Relaxed point defects in RbGaZn2Se3S (C2/c)

Each is one defect in a periodic cell, named by the atoms that it adds and removes. Nearby atoms may have rearranged, and its site needn't be the most stable one. Unless it was free, the lattice is the bulk crystal's, which may come from another functional.

As in place of one Se atom (AsGa16Rb16S16Se47Zn32, charge -1), relaxed in r2SCAN:
128
Lattice="11.0664 0 -0.0004 0 11.0665 0 -2.7666 0 26.8146" pbc="T T T"
S 2.076 0.686 1.208
S 10.372 3.456 1.219
S 7.603 6.227 1.213
S 4.836 8.99 1.221
Rb 7.606 0.689 1.564
Rb 4.833 3.45 1.554
Rb 2.064 6.215 1.565
Rb 10.364 8.98 1.553
Ga 6.223 7.602 2.538
Ga 3.448 10.376 2.538
Ga 0.687 2.067 2.552
Ga 8.985 4.838 2.556
Se 10.31 0.604 3.764
Se 4.885 0.748 3.789
Se 7.526 3.389 3.764
Se 2.141 3.519 3.759
Se 4.781 6.159 3.776
Se 10.433 6.291 3.773
Se 2.012 8.928 3.777
Se 7.655 9.042 3.791
Zn 3.474 7.619 5.242
Zn 3.405 2.059 5.262
Zn 9.059 2.131 5.285
Zn 0.623 4.767 5.299
Zn 6.251 4.852 5.257
Zn 8.96 7.564 5.267
Zn 6.183 10.348 5.256
Zn 0.708 10.393 5.261
Se 2.07 0.681 6.744
Se 7.596 0.67 6.657
Se 4.837 3.449 6.695
As 10.368 3.45 6.698
Se 2.087 6.228 6.664
Se 7.591 6.221 6.749
Se 4.827 8.981 6.717
Se 10.368 8.981 6.695
Zn 0.615 2.142 8.115
Zn 6.259 2.056 8.129
Zn 3.428 4.847 8.139
Zn 9.056 4.764 8.11
Zn 0.703 7.57 8.131
Zn 8.973 10.394 8.137
Zn 6.204 7.616 8.163
Zn 3.461 10.361 8.16
Se -0.626 0.6 9.637
Se 4.776 0.76 9.619
Se 2.158 3.382 9.639
Se 7.517 3.526 9.638
Se 4.903 6.146 9.627
Se -0.768 6.306 9.633
Se 7.676 8.92 9.626
Se 1.997 9.049 9.623
Ga 8.983 2.067 10.832
Ga 0.692 4.843 10.831
Ga 3.45 7.599 10.85
Ga 6.226 10.376 10.848
Rb 2.066 0.695 11.851
Rb 4.84 3.45 11.867
Rb 7.616 6.211 11.851
Rb -0.692 8.982 11.867
S 7.598 0.686 12.181
S -0.695 3.455 12.163
S 2.072 6.226 12.181
S 4.838 8.988 12.164
S 3.458 2.076 14.65
S 6.226 4.845 14.637
S 8.988 7.609 14.649
S 0.693 10.376 14.639
Rb 8.99 2.078 14.87
Rb 0.687 4.841 14.874
Rb 3.457 7.611 14.88
Rb 6.22 10.374 14.883
Ga 2.072 0.69 15.949
Ga 4.844 3.464 15.946
Ga 7.605 6.223 15.95
Ga -0.691 8.996 15.946
Se 6.299 2.011 17.185
Se 0.623 2.15 17.186
Se 9.06 4.77 17.189
Se 3.392 4.918 17.186
Se 0.766 7.544 17.186
Se 6.157 7.684 17.188
Se 3.526 10.304 17.191
Se 8.927 10.453 17.186
Zn 4.842 0.7 18.645
Zn 2.093 3.452 18.647
Zn -0.693 6.233 18.645
Zn 7.627 8.986 18.647
Zn -0.675 0.687 18.657
Zn 7.595 3.472 18.665
Zn 4.858 6.219 18.656
Zn 2.061 9.005 18.666
Se -2.071 2.078 20.114
Se 3.471 2.08 20.101
Se 0.702 4.846 20.089
Se 6.227 4.849 20.132
Se -2.062 7.613 20.101
Se 3.462 7.611 20.114
Se 0.695 10.382 20.132
Se 6.236 10.379 20.088
Zn 2.111 0.707 21.568
Zn 7.594 0.687 21.568
Zn -0.661 3.473 21.556
Zn 4.828 3.453 21.575
Zn 2.061 6.22 21.568
Zn 7.646 6.238 21.567
Zn -0.706 8.988 21.575
Zn 4.874 9.005 21.556
Se 0.642 2.014 23.024
Se 6.287 2.14 23.033
Se -2.122 4.776 23.027
Se 3.518 4.91 23.032
Se 6.177 7.546 23.023
Se 0.752 7.674 23.031
Se 3.411 10.31 23.024
Se -2.016 10.444 23.033
Ga 4.847 0.691 24.283
Ga 2.078 3.461 24.283
Ga -0.685 6.223 24.284
Ga 7.611 8.994 24.283
Rb -2.071 2.078 25.328
Rb 6.231 4.844 25.325
Rb 3.462 7.612 25.319
Rb 0.697 10.378 25.317
S 3.46 2.073 25.583
S 0.695 4.841 25.589
S -2.071 7.607 25.582
S 6.226 10.374 25.588

As in place of one Se atom (AsGa16Rb16S16Se47Zn32, charge +1), relaxed in r2SCAN:
128
Lattice="11.0664 0 -0.0004 0 11.0665 0 -2.7666 0 26.8146" pbc="T T T"
S 2.086 0.678 1.203
S 10.37 3.456 1.212
S 7.59 6.231 1.207
S 4.836 8.989 1.223
Rb 7.605 0.688 1.492
Rb 4.835 3.45 1.482
Rb 2.067 6.216 1.492
Rb 10.365 8.981 1.477
Ga 0.696 2.058 2.493
Ga 8.973 4.847 2.497
Ga 6.212 7.607 2.524
Ga 3.456 10.367 2.526
Se 10.333 0.616 3.773
Se 4.897 0.749 3.798
Se 7.539 3.415 3.782
Se 2.121 3.492 3.783
Se 4.775 6.147 3.786
Se 10.395 6.295 3.777
Se 2.002 8.923 3.786
Se 7.67 9.047 3.781
Zn 9.086 2.157 5.162
Zn 0.579 4.761 5.162
Zn 3.452 7.597 5.228
Zn 6.231 10.368 5.233
Zn 3.429 2.045 5.275
Zn 6.233 4.859 5.273
Zn 8.944 7.594 5.278
Zn 0.712 10.379 5.271
Se 2.076 0.674 6.74
Se 7.672 0.748 6.672
Se 4.839 3.447 6.706
Se 2.007 6.16 6.672
Se 7.588 6.228 6.743
Se 4.836 8.987 6.703
Se 10.367 8.983 6.703
As -0.696 3.453 6.8
Zn 0.658 2.081 8.171
Zn 6.253 2.07 8.158
Zn 3.435 4.836 8.156
Zn 9.012 4.824 8.165
Zn 0.682 7.58 8.158
Zn 6.203 7.614 8.17
Zn 3.464 10.359 8.167
Zn 8.982 10.382 8.16
Se 4.779 0.758 9.611
Se 2.156 3.377 9.64
Se 7.522 3.532 9.645
Se 4.899 6.145 9.616
Se 7.672 8.92 9.616
Se 2 9.043 9.613
Se -0.623 0.589 9.651
Se -0.774 6.311 9.651
Ga 8.988 2.069 10.864
Ga 0.689 4.838 10.864
Ga 3.45 7.596 10.863
Ga 6.227 10.377 10.863
Rb 2.085 0.676 11.931
Rb 4.841 3.453 11.943
Rb 7.6 6.227 11.932
Rb -0.692 8.983 11.945
S 7.599 0.69 12.173
S -0.695 3.454 12.167
S 2.072 6.221 12.174
S 4.838 8.987 12.153
S 3.458 2.074 14.665
S 6.227 4.844 14.653
S 8.99 7.608 14.663
S 0.694 10.375 14.653
Rb 8.989 2.078 14.926
Rb 0.688 4.842 14.931
Rb 3.458 7.613 14.926
Rb 6.22 10.375 14.931
Ga 2.072 0.689 15.972
Ga 4.845 3.463 15.967
Ga 7.606 6.223 15.972
Ga -0.689 8.995 15.968
Se 6.303 2.011 17.193
Se 0.62 2.149 17.195
Se 9.059 4.766 17.197
Se 3.392 4.921 17.192
Se 0.769 7.543 17.194
Se 6.152 7.682 17.195
Se 3.527 10.3 17.199
Se 8.927 10.455 17.192
Zn 4.841 0.7 18.646
Zn 2.093 3.451 18.647
Zn -0.694 6.232 18.646
Zn 7.627 8.985 18.646
Zn -0.675 0.684 18.665
Zn 7.593 3.474 18.676
Zn 4.857 6.216 18.665
Zn 2.059 9.007 18.676
Se -2.071 2.078 20.113
Se 3.471 2.08 20.096
Se 0.702 4.846 20.082
Se 6.227 4.849 20.136
Se -2.062 7.614 20.096
Se 3.462 7.611 20.113
Se 0.694 10.382 20.137
Se 6.236 10.379 20.081
Zn -0.659 3.474 21.545
Zn 4.874 9.008 21.545
Zn 2.113 0.71 21.56
Zn 7.594 0.683 21.558
Zn 4.827 3.45 21.57
Zn 2.061 6.216 21.558
Zn 7.647 6.243 21.56
Zn -0.707 8.984 21.57
Se 0.641 2.015 23.013
Se 6.289 2.138 23.022
Se -2.122 4.776 23.014
Se 3.518 4.91 23.022
Se 6.175 7.549 23.012
Se 0.755 7.671 23.021
Se 3.411 10.311 23.013
Se -2.015 10.444 23.023
Ga 4.848 0.69 24.264
Ga 2.077 3.461 24.264
Ga -0.686 6.223 24.264
Ga 7.611 8.994 24.264
Rb -2.068 2.076 25.256
Rb 6.228 4.845 25.254
Rb 3.461 7.613 25.257
Rb 0.7 10.374 25.254
S 3.462 2.074 25.572
S 0.692 4.84 25.579
S -2.073 7.606 25.573
S 6.229 10.375 25.579
